Relaxed structures from a DFT study of the rock-salt TaC(001) / fcc Ir(111) junction

They can include metastable forms and reference structures, such as a clean host or a free molecule. Learned potentials proposed many of the starting structures, and made any amorphous part.

The stack (50 C, 74 Ir and 50 Ta atoms), relaxed in r2SCAN under constraints:
174
Lattice="9.8899 0 0 -0.1885 9.8863 0 0 0 34" pbc="T T F"
C 0 0 6.5
Ta 4.945 0 6.5
Ta 1.959 0.989 6.5
C 6.904 0.989 6.5
C 3.918 1.977 6.5
Ta 8.863 1.977 6.5
C 0.932 2.966 6.5
Ta 5.877 2.966 6.5
Ta 2.892 3.955 6.5
C 7.837 3.955 6.5
Ta -0.094 4.943 6.5
C 4.851 4.943 6.5
C 1.865 5.932 6.5
Ta 6.81 5.932 6.5
Ta 3.824 6.92 6.5
C 8.769 6.92 6.5
Ta 0.838 7.909 6.5
C 5.783 7.909 6.5
C 2.797 8.898 6.5
Ta 7.742 8.898 6.5
Ta 0 0 8.738
C 4.945 0 8.738
C 1.959 0.989 8.738
Ta 6.904 0.989 8.738
Ta 3.918 1.977 8.738
C 8.863 1.977 8.738
Ta 0.932 2.966 8.738
C 5.877 2.966 8.738
C 2.892 3.955 8.738
Ta 7.837 3.955 8.738
C -0.094 4.943 8.738
Ta 4.851 4.943 8.738
Ta 1.865 5.932 8.738
C 6.81 5.932 8.738
C 3.824 6.92 8.738
Ta 8.769 6.92 8.738
C 0.838 7.909 8.738
Ta 5.783 7.909 8.738
Ta 2.797 8.898 8.738
C 7.742 8.898 8.738
Ta 2.89 3.954 10.921
Ta 7.745 8.896 10.942
Ta 4.941 0.007 10.969
Ta 1.96 0.997 10.954
C 6.904 0.993 10.966
C 3.914 1.984 10.985
Ta 8.866 1.984 10.963
C 0.94 2.967 11
Ta 5.872 2.974 10.988
C 7.836 3.954 10.982
Ta -0.091 4.939 10.987
C 4.843 4.942 10.999
C 1.868 5.925 10.993
Ta 6.806 5.924 10.96
Ta 3.822 6.908 10.957
C 8.769 6.915 10.97
Ta 0.843 7.899 10.961
C 5.783 7.908 10.971
C 2.797 8.896 10.983
C -0.188 9.885 10.973
C 4.944 0.002 13.166
C 1.956 0.994 13.18
Ta 6.898 0.991 13.173
Ta 3.904 1.981 13.223
C 8.866 1.977 13.188
Ta 0.937 2.98 13.239
C 5.864 2.975 13.202
Ta 7.836 3.953 13.209
C -0.081 4.936 13.206
Ta 4.837 4.931 13.24
Ta 1.878 5.921 13.235
C 6.805 5.931 13.192
C 3.825 6.912 13.193
Ta 8.784 6.915 13.18
C 0.841 7.904 13.189
Ta 5.781 7.912 13.164
Ta 2.797 8.893 13.179
C 7.744 8.894 13.173
Ta -0.185 9.884 13.171
C 2.89 3.952 13.333
Ta 7.741 8.891 15.348
Ta 4.726 9.879 15.32
Ta 1.97 0.943 15.357
C 6.869 0.967 15.423
Ta 8.906 1.939 15.372
Ta 5.941 2.918 15.363
Ta 9.727 4.984 15.369
Ta 6.761 5.969 15.379
C 8.804 6.939 15.425
Ta 3.823 6.958 15.379
Ta 0.876 7.906 15.375
C 9.66 9.873 15.442
C 3.9 1.986 15.465
C 0.941 2.943 15.54
C 4.834 4.958 15.524
C 1.892 5.923 15.479
C 5.825 7.92 15.456
C 7.835 3.964 15.59
C 2.803 8.902 15.643
Ta 2.884 3.95 15.719
Ir 9.069 0.067 17.507
Ir 6.355 0.672 17.502
Ir 3.65 1.529 17.498
Ir 2.167 6.397 17.524
Ir 9.297 7.153 17.51
Ir 6.629 7.822 17.523
Ir 1.013 2.113 17.562
Ir 4.843 5.737 17.553
Ir 4.076 8.576 17.608
Ir 1.577 9.318 17.614
Ir 7.565 5.116 17.719
Ir 8.177 2.629 17.787
Ir 5.578 3.272 17.899
Ir 0.293 4.572 17.886
Ir 0.594 0.39 19.824
Ir 2.498 2.388 19.844
Ir 6.362 6.302 19.841
Ir 3.705 6.933 19.828
Ir 1.056 7.626 19.805
Ir 8.294 8.29 19.794
Ir 5.645 8.953 19.8
Ir 3.019 9.616 19.849
Ir 7.83 1.028 19.855
Ir 5.129 1.68 19.872
Ir 9.737 3.002 19.936
Ir 4.389 4.356 19.92
Ir 1.84 5.014 19.908
Ir 9.026 5.684 19.914
Ir 7.065 3.697 19.995
Ir -0.061 8.747 22.043
Ir 7.183 9.399 22.048
Ir 4.728 0.167 22.064
Ir 2.087 0.83 22.066
Ir 9.328 1.473 22.09
Ir 6.674 2.128 22.095
Ir 4.012 2.797 22.084
Ir 1.368 3.465 22.094
Ir 8.617 4.131 22.112
Ir 5.946 4.799 22.111
Ir 3.301 5.455 22.108
Ir 0.658 6.115 22.086
Ir 7.896 6.784 22.071
Ir 5.249 7.427 22.053
Ir 2.596 8.083 22.053
Ir 6.25 0.621 24.267
Ir 3.6 1.28 24.267
Ir 0.95 1.939 24.267
Ir 8.191 2.599 24.267
Ir 5.541 3.258 24.267
Ir 2.891 3.917 24.267
Ir 0.241 4.576 24.267
Ir 7.481 5.235 24.267
Ir 4.831 5.894 24.267
Ir 2.181 6.553 24.267
Ir 9.421 7.212 24.267
Ir 6.771 7.871 24.267
Ir 4.121 8.53 24.267
Ir 1.472 9.189 24.267
Ir 8.712 9.849 24.267
Ir 0.535 0.407 26.476
Ir 7.775 1.066 26.476
Ir 5.125 1.725 26.476
Ir 2.475 2.384 26.476
Ir 9.715 3.043 26.476
Ir 7.065 3.702 26.476
Ir 4.415 4.362 26.476
Ir 1.765 5.021 26.476
Ir 9.005 5.68 26.476
Ir 6.356 6.339 26.476
Ir 3.706 6.998 26.476
Ir 1.056 7.657 26.476
Ir 8.296 8.316 26.476
Ir 5.646 8.975 26.476
Ir 2.996 9.634 26.476

One of the parted halves (50 C and 50 Ta atoms), relaxed in r2SCAN with the first 40 atoms held:
100
Lattice="9.8899 0 0 -0.1885 9.8863 0 0 0 34" pbc="T T F"
C 0 0 6.5
Ta 4.945 0 6.5
Ta 1.959 0.989 6.5
C 6.904 0.989 6.5
C 3.918 1.977 6.5
Ta 8.863 1.977 6.5
C 0.932 2.966 6.5
Ta 5.877 2.966 6.5
Ta 2.892 3.955 6.5
C 7.837 3.955 6.5
Ta -0.094 4.943 6.5
C 4.851 4.943 6.5
C 1.865 5.932 6.5
Ta 6.81 5.932 6.5
Ta 3.824 6.92 6.5
C 8.769 6.92 6.5
Ta 0.838 7.909 6.5
C 5.783 7.909 6.5
C 2.797 8.898 6.5
Ta 7.742 8.898 6.5
Ta 0 0 8.738
C 4.945 0 8.738
C 1.959 0.989 8.738
Ta 6.904 0.989 8.738
Ta 3.918 1.977 8.738
C 8.863 1.977 8.738
Ta 0.932 2.966 8.738
C 5.877 2.966 8.738
C 2.892 3.955 8.738
Ta 7.837 3.955 8.738
C -0.094 4.943 8.738
Ta 4.851 4.943 8.738
Ta 1.865 5.932 8.738
C 6.81 5.932 8.738
C 3.824 6.92 8.738
Ta 8.769 6.92 8.738
C 0.838 7.909 8.738
Ta 5.783 7.909 8.738
Ta 2.797 8.898 8.738
C 7.742 8.898 8.738
C 0 0 10.968
Ta 4.945 0 11.003
Ta 1.959 0.989 11.002
C 6.904 0.989 10.968
C 3.918 1.978 10.968
Ta 8.863 1.977 11.003
C 0.933 2.966 10.968
Ta 5.877 2.966 11.003
Ta 2.891 3.955 11.003
C 7.836 3.955 10.968
Ta -0.094 4.943 11.003
C 4.851 4.943 10.968
C 1.865 5.932 10.968
Ta 6.81 5.932 11.002
Ta 3.824 6.92 11.003
C 8.769 6.921 10.968
Ta 0.838 7.909 11.003
C 5.783 7.909 10.968
C 2.797 8.898 10.968
Ta 7.742 8.898 11.002
Ta -0.001 0.001 13.201
C 4.945 0 13.221
C 1.959 0.989 13.222
Ta 6.903 0.989 13.201
Ta 3.92 1.974 13.201
C 8.864 1.976 13.221
Ta 0.93 2.969 13.201
C 5.876 2.967 13.221
C 2.892 3.953 13.222
Ta 7.838 3.951 13.201
C -0.095 4.944 13.221
Ta 4.85 4.945 13.201
Ta 1.864 5.933 13.201
C 6.809 5.932 13.222
C 3.825 6.919 13.221
Ta 8.77 6.918 13.201
C 0.837 7.911 13.221
Ta 5.781 7.913 13.201
Ta 2.799 8.895 13.201
C 7.743 8.896 13.222
Ta 4.945 0 15.32
Ta 1.959 0.989 15.32
Ta 8.863 1.977 15.32
Ta 5.877 2.967 15.32
Ta 2.891 3.954 15.32
Ta -0.094 4.943 15.32
Ta 6.81 5.932 15.32
Ta 3.824 6.92 15.32
Ta 0.838 7.91 15.32
Ta 7.742 8.897 15.32
C 0 0 15.526
C 6.904 0.988 15.528
C 3.918 1.978 15.526
C 0.932 2.965 15.527
C 7.836 3.955 15.528
C 4.851 4.943 15.526
C 1.865 5.932 15.529
C 8.769 6.921 15.526
C 5.783 7.908 15.527
C 2.797 8.898 15.528

One of the parted halves (75 Ir atoms), relaxed in r2SCAN with the first 30 atoms held:
75
Lattice="9.8899 0 0 -0.1885 9.8863 0 0 0 34" pbc="T T F"
Ir 6.392 0.358 23.95
Ir 3.742 1.017 23.95
Ir 1.092 1.676 23.95
Ir 8.332 2.335 23.95
Ir 5.682 2.994 23.95
Ir 3.032 3.653 23.95
Ir 0.382 4.312 23.95
Ir 7.622 4.971 23.95
Ir 4.973 5.63 23.95
Ir 2.323 6.289 23.95
Ir 9.563 6.948 23.95
Ir 6.913 7.607 23.95
Ir 4.263 8.267 23.95
Ir 1.613 8.926 23.95
Ir 8.853 9.585 23.95
Ir 0.676 0.143 26.16
Ir 7.916 0.802 26.16
Ir 5.266 1.461 26.16
Ir 2.617 2.121 26.16
Ir -0.033 2.78 26.16
Ir 7.207 3.439 26.16
Ir 4.557 4.098 26.16
Ir 1.907 4.757 26.16
Ir 9.147 5.416 26.16
Ir 6.497 6.075 26.16
Ir 3.847 6.734 26.16
Ir 1.197 7.393 26.16
Ir 8.437 8.052 26.16
Ir 5.787 8.711 26.16
Ir 3.138 9.37 26.16
Ir 6.412 0.339 17.387
Ir 3.762 0.998 17.387
Ir 1.113 1.658 17.387
Ir 8.353 2.316 17.387
Ir 5.703 2.976 17.387
Ir 3.052 3.634 17.387
Ir 0.403 4.294 17.387
Ir 7.644 4.953 17.387
Ir 4.994 5.612 17.387
Ir 2.344 6.271 17.387
Ir 9.584 6.931 17.387
Ir 6.933 7.589 17.387
Ir 4.283 8.248 17.387
Ir 1.634 8.907 17.386
Ir 8.873 9.566 17.387
Ir 0.692 0.125 19.543
Ir 7.932 0.785 19.543
Ir 5.283 1.443 19.543
Ir 2.633 2.102 19.544
Ir -0.017 2.762 19.543
Ir 7.223 3.421 19.544
Ir 4.573 4.08 19.543
Ir 1.924 4.739 19.543
Ir 9.164 5.398 19.544
Ir 6.514 6.057 19.543
Ir 3.864 6.716 19.543
Ir 1.214 7.375 19.544
Ir 8.454 8.035 19.543
Ir 5.804 8.693 19.543
Ir 3.154 9.352 19.543
Ir 2.218 0.571 21.752
Ir 9.458 1.23 21.752
Ir 6.808 1.889 21.752
Ir 4.158 2.548 21.752
Ir 1.508 3.207 21.752
Ir 8.748 3.866 21.752
Ir 6.099 4.525 21.752
Ir 3.449 5.184 21.752
Ir 0.799 5.844 21.752
Ir 8.039 6.503 21.752
Ir 5.389 7.162 21.752
Ir 2.739 7.821 21.752
Ir 0.089 8.48 21.752
Ir 7.329 9.139 21.752
Ir 4.679 9.798 21.752
